Relaxed crystal structures

NaYbO2 (R-3m), relaxed in r2SCAN:
{"group": "R-3m", "cell": {"a": 3.343, "c": 16.35}, "sites": [["Na", "3a", 0, 0, 0], ["Yb", "3b", 0, 0, 0.5], ["O", "6c", 0, 0, 0.2369]]}

YbPSO7 (P1), relaxed in r2SCAN:
{"group": "P1", "cell": {"a": 5.398, "b": 5.655, "c": 6.925, "alpha": 62.83, "beta": 112.18, "gamma": 122.4}, "sites": [["Yb", "1a", 0, 0, 0], ["P", "1a", 0.3512, 0.5425, 0.2289], ["S", "1a", 0.6441, 0.4934, 0.7071], ["O", "1a", 0.1902, 0.2216, 0.2425], ["O", "1a", 0.5529, 0.7385, 0.06], ["O", "1a", 0.1575, 0.6678, 0.2166], ["O", "1a", 0.7797, 0.7811, 0.7331], ["O", "1a", 0.3567, 0.2946, 0.7782], ["O", "1a", 0.8499, 0.3618, 0.8034], ["O", "1a", 0.6024, 0.5599, 0.457]]}

YbOCl (R-3m), relaxed in r2SCAN:
{"group": "R-3m", "cell": {"a": 3.727, "c": 28.442}, "sites": [["Yb", "6c", 0, 0, 0.3827], ["O", "6c", 0, 0, 0.3041], ["Cl", "6c", 0, 0, 0.1093]]}
